Relaxed surfaces of Mg3NiTi5N9 (C2/m)

Miller indices refer to the conventional cell with roughly a = 45.8 Å, b = 3.0 Å, c = 5.2 Å, beta = 92.2°. A slab's termination, or an adsorbate's site, needn't be the most stable one. Unless it was free, the lattice is the bulk crystal's, which may come from another functional.

A (601) slab (18 Mg, 54 N, 6 Ni and 30 Ti atoms, net moment 9.2 μB), relaxed in r2SCAN with the first 53 atoms held:
108
Lattice="3.0204 0 0 1.5102 28.3193 0 0 0 27.5431" pbc="T T F"
Ti 3.02 27.481 11.438
Mg 3.02 21.472 11.543
N 1.51 22.932 11.461
Mg 3.02 24.479 11.542
N 1.51 26.072 11.482
N 3.02 0.543 11.6
N 1.51 4.865 11.609
N 1.51 13.951 11.56
N 1.51 16.855 11.616
Ti 3.02 18.415 11.558
N 1.51 7.641 11.744
Mg 3.02 9.227 11.695
Mg 3.02 12.236 11.689
Ti 3.02 15.293 11.674
N 1.51 19.759 11.672
Ti 3.02 6.235 11.793
N 1.51 10.78 11.772
Ni 1.51 3.686 12.994
Ti 3.02 0.737 13.568
Mg 1.51 23.035 13.595
N 3.02 27.487 13.6
N 1.51 2.002 13.708
Ti 1.51 10.831 13.689
N 3.02 15.46 13.688
N 3.02 18.387 13.746
Ti 1.51 19.902 13.731
N 3.02 24.572 13.675
N 3.02 6.423 13.804
N 3.02 12.2 13.816
Ti 1.51 16.871 13.761
N 3.02 21.314 13.803
Ti 1.51 25.948 13.806
N 3.02 9.279 13.889
Mg 1.51 13.739 13.899
Ti 1.51 7.733 13.963
Ni 3.02 4.755 14.481
N 3.02 0.817 15.741
Ti 1.51 2.226 15.698
N 1.51 25.996 15.72
N 1.51 17.015 15.82
Ti 3.02 21.48 15.818
Mg 3.02 24.537 15.803
Mg 3.02 27.543 15.801
N 3.02 3.607 15.859
N 1.51 7.929 15.869
Mg 3.02 15.3 15.948
Ti 3.02 18.358 15.934
N 1.51 19.919 15.875
N 1.51 22.823 15.931
N 1.51 10.706 16.003
Mg 3.02 12.291 15.954
N 1.51 13.844 16.032
Ti 3.02 9.3 16.053
N 1.51 1.775 7.403
Mg 3.02 6.039 7.394
Mg 3.02 8.832 7.371
N 1.51 4.501 7.478
N 1.51 7.562 7.455
Ti 3.02 3.122 7.64
Ni 1.51 0.544 8.617
N 3.02 9.199 9.438
Mg 1.51 19.963 9.403
N 3.02 21.495 9.368
N 3.02 24.394 9.362
N 3.02 27.155 9.373
N 3.02 3.388 9.531
Ti 1.51 7.713 9.465
N 3.02 12.501 9.474
N 3.02 15.371 9.519
N 3.02 18.243 9.517
Ti 1.51 25.868 9.507
N 3.02 6.266 9.615
Ti 1.51 13.768 9.618
Ti 1.51 16.846 9.644
Ti 1.51 22.861 9.584
Ti 1.51 4.646 9.71
Mg 1.51 10.763 9.65
Ni 3.02 1.641 10.163
Ni 1.51 6.801 17.318
Ti 3.02 3.757 17.796
N 1.51 2.242 17.875
Ti 1.51 13.898 17.907
Ti 1.51 23.002 17.948
Mg 1.51 26.14 17.855
N 1.51 5.07 17.968
Ti 1.51 10.895 17.986
N 3.02 18.459 17.954
N 3.02 21.443 18.006
N 3.02 24.401 18.015
N 3.02 27.65 17.952
Ti 3.02 0.696 18.111
N 3.02 9.606 18.103
N 3.02 12.363 18.129
N 3.02 15.255 18.125
Mg 1.51 16.768 18.111
Ti 1.51 19.797 18.163
Ni 3.02 7.895 18.873
Ti 1.51 5.272 19.85
N 3.02 0.765 20.011
N 3.02 3.907 20.011
N 1.51 20.249 20.004
Ti 3.02 21.481 19.974
N 1.51 23 20.03
Ti 3.02 24.605 19.957
Mg 1.51 2.287 20.095
N 3.02 6.651 20.072
Mg 3.02 27.598 20.113
N 1.51 25.829 20.155

A (601) slab (18 Mg, 54 N, 6 Ni and 30 Ti atoms, net moment 9.3 μB), relaxed in r2SCAN with the first 36 atoms held:
108
Lattice="3.0204 0 0 1.5102 28.3193 0 0 0 26.9049" pbc="T T F"
N 1.51 2.232 11.641
Ti 3.02 3.801 11.609
Mg 1.51 26.1 11.636
N 1.51 5.066 11.75
Ti 1.51 13.896 11.731
N 3.02 18.524 11.73
N 3.02 27.637 11.717
Ti 3.02 0.693 11.847
N 3.02 9.487 11.845
Ti 1.51 19.936 11.802
N 3.02 21.451 11.787
Ti 1.51 22.967 11.773
N 3.02 24.378 11.845
N 3.02 12.344 11.93
N 3.02 15.265 11.857
Mg 1.51 16.804 11.941
Ti 1.51 10.798 12.005
Ni 3.02 7.82 12.523
Ti 1.51 5.291 13.739
N 3.02 0.741 13.762
Mg 1.51 2.288 13.843
N 3.02 3.881 13.783
Mg 3.02 27.601 13.844
N 3.02 6.672 13.901
N 1.51 10.994 13.911
N 1.51 20.08 13.861
N 1.51 22.984 13.917
Ti 3.02 24.544 13.859
N 1.51 13.77 14.045
Mg 3.02 15.356 13.996
Mg 3.02 18.365 13.99
Ti 3.02 21.422 13.975
N 1.51 25.888 13.973
Ti 3.02 12.364 14.094
N 1.51 16.909 14.073
Ni 1.51 9.815 15.295
Mg 1.51 23.047 7.42
N 3.02 24.505 7.412
N 3.02 27.369 7.398
Ti 3.02 0.607 7.533
N 1.51 1.826 7.472
N 3.02 6.532 7.49
N 3.02 15.566 7.513
N 3.02 9.336 7.649
N 3.02 12.168 7.569
Mg 1.51 13.737 7.63
N 3.02 18.444 7.588
N 3.02 21.283 7.591
Ti 1.51 25.93 7.624
Ti 1.51 7.736 7.75
Ti 1.51 16.805 7.677
Ti 1.51 19.918 7.697
Ti 1.51 10.81 7.786
Ni 3.02 5.096 8.524
Ti 1.51 2.278 9.316
N 3.02 0.785 9.468
N 1.51 25.958 9.518
N 3.02 3.63 9.56
N 1.51 7.952 9.62
N 1.51 16.997 9.617
Ti 3.02 21.507 9.649
Mg 3.02 24.513 9.583
Mg 3.02 27.502 9.604
N 1.51 10.731 9.722
Mg 3.02 15.292 9.736
Ti 3.02 18.377 9.743
N 1.51 19.914 9.658
N 1.51 22.834 9.72
Mg 3.02 12.344 9.752
N 1.51 13.84 9.814
Ti 3.02 9.216 9.902
Ni 1.51 6.712 10.973
Ti 3.02 6.825 15.815
Mg 3.02 0.87 15.893
N 1.51 5.326 15.925
N 1.51 2.399 15.999
Ti 1.51 17.016 15.997
N 3.02 21.587 15.988
N 3.02 24.518 16.047
Ti 1.51 26.049 15.985
N 1.51 8.167 16.052
N 3.02 12.536 16.073
N 3.02 18.331 16.128
Ti 1.51 22.94 16.066
N 3.02 27.465 16.075
Ti 3.02 3.753 16.152
N 3.02 15.406 16.216
Ti 1.51 13.779 16.257
Mg 1.51 19.886 16.258
Ni 3.019 11.007 17.178
Ti 1.508 8.3 17.955
Ti 3.02 24.532 18.011
Ti 3.02 27.651 18.005
N 3.021 3.82 18.055
Mg 1.511 5.335 18.139
N 3.021 6.966 18.091
N 1.51 23.19 18.105
N 1.51 26.004 18.094
N 3.02 0.549 18.207
Mg 1.51 2.333 18.157
N 1.51 14.052 18.239
Ti 3.02 15.505 18.153
N 3.02 9.697 18.31
N 1.51 16.792 18.287
Mg 3.02 18.482 18.355
N 1.51 20.004 18.359
Mg 3.02 21.398 18.351
Ni 1.509 12.254 18.522

A (401) slab (18 Mg, 54 N, 6 Ni and 30 Ti atoms, net moment 10.5 μB), relaxed in r2SCAN with the first 44 atoms held:
108
Lattice="3.0204 0 0 1.5102 25.6115 0 0 0 29.0184" pbc="T T F"
N 3.02 9.254 11.705
Ti 1.51 10.751 11.943
N 3.02 24.2 12.06
N 3.02 12.13 12.249
Mg 1.51 13.863 12.33
Ti 1.51 25.521 12.469
N 1.51 1.304 12.654
N 3.02 15.365 12.665
Mg 3.02 2.876 12.869
Ti 1.51 16.699 13.022
N 3.02 18.252 13.075
N 1.51 4.394 13.204
Ni 3.02 22.807 13.229
Ti 1.51 19.804 13.304
Mg 3.02 5.844 13.364
N 1.51 7.556 13.522
N 3.02 21.028 13.653
Ti 3.02 8.861 13.858
N 1.51 10.411 14.06
Ti 3.02 11.959 14.263
N 1.51 25.372 14.483
N 1.51 13.265 14.598
Mg 3.02 14.976 14.756
Ti 1.51 1.026 14.858
N 1.51 16.429 14.918
Ni 1.51 23.614 14.873
N 3.02 2.563 15.041
Ti 1.51 4.126 15.103
Mg 3.02 17.941 15.255
N 3.02 5.455 15.455
N 1.51 19.521 15.461
Ti 3.02 20.919 15.652
Mg 1.51 6.959 15.794
N 3.02 8.69 15.871
N 1.51 22.253 16.041
Ti 1.51 10.07 16.178
N 3.02 11.567 16.415
Ti 1.51 13.064 16.653
N 1.51 0.902 16.77
N 3.02 14.444 16.959
Mg 1.51 16.176 17.039
Ti 3.02 2.223 17.179
N 1.51 3.618 17.364
N 3.02 17.678 17.374
N 3.02 21.907 7.389
Mg 1.51 11.738 7.742
Ti 1.51 23.251 7.841
N 3.02 13.084 7.902
N 3.02 24.606 7.9
Mg 3.02 0.602 8.113
Ni 3.02 20.469 8.335
Ti 1.51 14.433 8.375
N 3.02 15.905 8.385
N 1.51 2.084 8.456
Mg 3.02 3.559 8.604
Ti 1.51 17.364 8.784
N 3.02 18.672 8.837
N 1.51 5.318 8.853
Ti 3.02 6.476 9.258
N 1.51 8.118 9.426
Ti 3.02 9.504 9.725
N 1.51 23.114 9.726
N 1.51 10.934 9.815
Mg 3.02 12.607 10.067
Ni 1.51 21.298 10.068
N 1.51 14.095 10.208
Ti 3.02 24.373 10.151
N 3.02 0.265 10.314
Ti 1.51 1.831 10.345
Mg 3.02 15.606 10.581
N 3.02 3.145 10.727
N 1.51 17.183 10.665
Ti 3.02 18.741 10.901
Mg 1.51 4.627 11.077
N 3.02 6.348 11.191
N 1.51 19.919 11.308
Ti 1.51 7.749 11.519
Mg 3.02 5.251 17.539
Ti 1.51 18.983 17.764
N 3.02 20.6 17.777
N 1.51 6.729 17.902
Mg 3.02 8.182 18.041
Ti 1.51 22.079 17.981
Ni 3.02 25.178 18.02
N 1.51 9.818 18.211
N 3.02 23.368 18.348
Ti 3.02 11.107 18.507
N 1.51 12.684 18.749
Ti 3.02 14.312 18.96
N 3.02 2.203 19.25
Ti 1.51 3.508 19.333
N 1.51 15.526 19.291
N 1.51 18.871 19.635
Ni 3.02 0.406 19.733
N 3.02 4.917 19.714
Ti 1.51 6.471 19.762
Mg 3.02 17.444 19.754
Mg 3.02 20.313 19.985
N 3.02 7.755 20.202
N 1.51 21.908 20.163
Ti 3.02 23.274 20.236
Mg 1.51 9.268 20.425
N 3.02 10.909 20.521
Ti 1.51 12.345 20.671
N 1.51 24.592 20.7
N 3.02 13.641 21.018
Ti 1.51 15.345 21.308
N 3.02 16.364 21.607
